Relaxed structures: CsCuF3

Films of CsCuF3 with (100) faces were cut to different thicknesses. Each has the bulk's composition, and bare surfaces. Indices refer to the conventional cell of the ordered crystal (I4/mcm). The in-plane lattice was held at the bulk's, and all atoms relaxed.

The (100) surface of CsCuF3 (I4/mcm), 6.5 Å film, relaxed in r2SCAN:
20
Lattice="6.4611 0 0 0 7.8455 0 0 0 18.8227" pbc="T T F"
F 1.352 0 6.708
F 5.109 3.923 6.708
Cs 3.231 1.961 7.687
Cs 3.231 5.884 7.687
Cu 0.048 0 7.96
F 0 1.961 7.973
Cu 6.413 3.923 7.96
F 0 5.884 7.973
F 5.065 0 9.116
F 1.396 3.923 9.116
F 1.835 0 9.707
F 4.626 3.923 9.707
F 3.231 1.961 10.85
F 3.231 5.884 10.85
Cu 3.279 0 10.863
Cu 3.182 3.923 10.863
Cs 0 1.961 11.135
Cs 0 5.884 11.135
F 4.583 0 12.115
F 1.878 3.923 12.115

The (100) surface of CsCuF3 (I4/mcm), 6.5 Å film, relaxed in PBEsol:
20
Lattice="6.4513 0 0 0 7.819 0 0 0 18.8227" pbc="T T F"
F 1.409 0 6.713
F 5.042 3.91 6.713
Cs 3.226 1.955 7.744
Cs 3.226 5.864 7.744
Cu 0.059 0 7.911
F 0 1.955 7.918
Cu 6.392 3.91 7.911
F 0 5.864 7.918
F 5.07 0 9.06
F 1.381 3.91 9.06
F 1.844 0 9.763
F 4.607 3.91 9.763
Cu 3.285 0 10.912
F 3.226 1.955 10.905
Cu 3.166 3.91 10.912
F 3.226 5.864 10.905
Cs 0 1.955 11.079
Cs 0 5.864 11.079
F 4.635 0 12.11
F 1.816 3.91 12.11

The (100) surface of CsCuF3 (I4/mcm), 9.7 Å film, relaxed in r2SCAN:
30
Lattice="6.4611 0 0 0 7.8455 0 0 0 22.0484" pbc="T T F"
F 1.373 0 6.681
F 5.088 3.923 6.681
Cs 3.231 1.961 7.732
Cs 3.231 5.884 7.732
Cu 0.054 0 7.906
F 0 1.961 7.899
Cu 6.407 3.923 7.906
F 0 5.884 7.899
F 5.095 0 9.08
F 1.366 3.923 9.08
F 1.928 0 9.71
F 4.533 3.923 9.71
Cu 3.231 0 11.024
Cs 0 1.961 11.024
F 3.231 1.961 11.024
Cu 3.231 3.923 11.024
Cs 0 5.884 11.024
F 3.231 5.884 11.024
F 4.533 0 12.339
F 1.928 3.923 12.339
F 1.366 0 12.968
F 5.095 3.923 12.968
Cu 6.407 0 14.142
F 0 1.961 14.149
Cu 0.054 3.923 14.142
F 0 5.884 14.149
Cs 3.231 1.961 14.317
Cs 3.231 5.884 14.317
F 5.088 0 15.367
F 1.373 3.923 15.367

The (100) surface of CsCuF3 (I4/mcm), 9.7 Å film, relaxed in PBEsol:
30
Lattice="6.4513 0 0 0 7.819 0 0 0 22.0484" pbc="T T F"
F 1.412 0 6.698
F 5.039 3.91 6.698
Cs 3.226 1.955 7.769
Cs 3.226 5.864 7.769
Cu 0.065 0 7.892
F 0 1.955 7.884
Cu 6.386 3.91 7.892
F 0 5.864 7.884
F 5.094 0 9.059
F 1.357 3.91 9.059
F 1.914 0 9.728
F 4.537 3.91 9.728
Cu 3.226 0 11.024
Cs 0 1.955 11.024
F 3.226 1.955 11.024
Cu 3.226 3.91 11.024
Cs 0 5.864 11.024
F 3.226 5.864 11.024
F 4.537 0 12.321
F 1.914 3.91 12.321
F 1.357 0 12.99
F 5.094 3.91 12.99
Cu 6.386 0 14.156
F 0 1.955 14.164
Cu 0.065 3.91 14.156
F 0 5.864 14.164
Cs 3.226 1.955 14.28
Cs 3.226 5.864 14.28
F 5.039 0 15.35
F 1.412 3.91 15.35

The (100) surface of CsCuF3 (I4/mcm), 12.9 Å film, relaxed in r2SCAN:
40
Lattice="6.4611 0 0 0 7.8455 0 0 0 25.2741" pbc="T T F"
F 1.351 0 6.688
F 5.11 3.923 6.688
Cs 3.231 1.961 7.698
Cs 3.231 5.884 7.698
Cu 0.051 0 7.935
F 0 1.961 7.93
Cu 6.41 3.923 7.935
F 0 5.884 7.93
F 5.079 0 9.096
F 1.382 3.923 9.096
F 1.904 0 9.663
F 4.557 3.923 9.663
Cu 3.234 0 10.946
F 3.231 1.961 10.943
Cu 3.228 3.923 10.946
F 3.231 5.884 10.943
Cs 0 1.961 11.077
Cs 0 5.884 11.077
F 4.508 0 12.28
F 1.953 3.923 12.28
F 1.277 0 12.994
F 5.184 3.923 12.994
Cs 3.231 1.961 14.197
Cs 3.231 5.884 14.197
Cu 0.003 0 14.328
F 0 1.961 14.331
Cu 6.458 3.923 14.328
F 0 5.884 14.331
F 5.135 0 15.612
F 1.326 3.923 15.612
F 1.849 0 16.178
F 4.612 3.923 16.178
Cu 3.282 0 17.339
F 3.231 1.961 17.344
Cu 3.179 3.923 17.339
F 3.231 5.884 17.344
Cs 0 1.961 17.576
Cs 0 5.884 17.576
F 4.582 0 18.586
F 1.879 3.923 18.586

The (100) surface of CsCuF3 (I4/mcm), 12.9 Å film, relaxed in PBEsol:
40
Lattice="6.4513 0 0 0 7.819 0 0 0 25.2741" pbc="T T F"
F 1.403 0 6.705
F 5.049 3.91 6.705
Cs 3.226 1.955 7.762
Cs 3.226 5.864 7.762
Cu 0.064 0 7.909
F 0 1.955 7.9
Cu 6.387 3.91 7.909
F 0 5.864 7.9
F 5.089 0 9.069
F 1.362 3.91 9.069
F 1.91 0 9.712
F 4.541 3.91 9.712
Cu 3.224 0 11.003
F 3.226 1.955 10.994
Cu 3.227 3.91 11.003
F 3.226 5.864 10.994
Cs 0 1.955 11.054
Cs 0 5.864 11.054
F 4.522 0 12.309
F 1.929 3.91 12.309
F 1.297 0 12.965
F 5.155 3.91 12.965
Cs 3.226 1.955 14.22
Cs 3.226 5.864 14.22
Cu 6.45 0 14.271
F 0 1.955 14.28
Cu 0.002 3.91 14.271
F 0 5.864 14.28
F 5.136 0 15.562
F 1.316 3.91 15.562
F 1.863 0 16.206
F 4.588 3.91 16.206
Cu 3.29 0 17.365
F 3.226 1.955 17.374
Cu 3.162 3.91 17.365
F 3.226 5.864 17.374
Cs 0 1.955 17.512
Cs 0 5.864 17.512
F 4.628 0 18.569
F 1.823 3.91 18.569
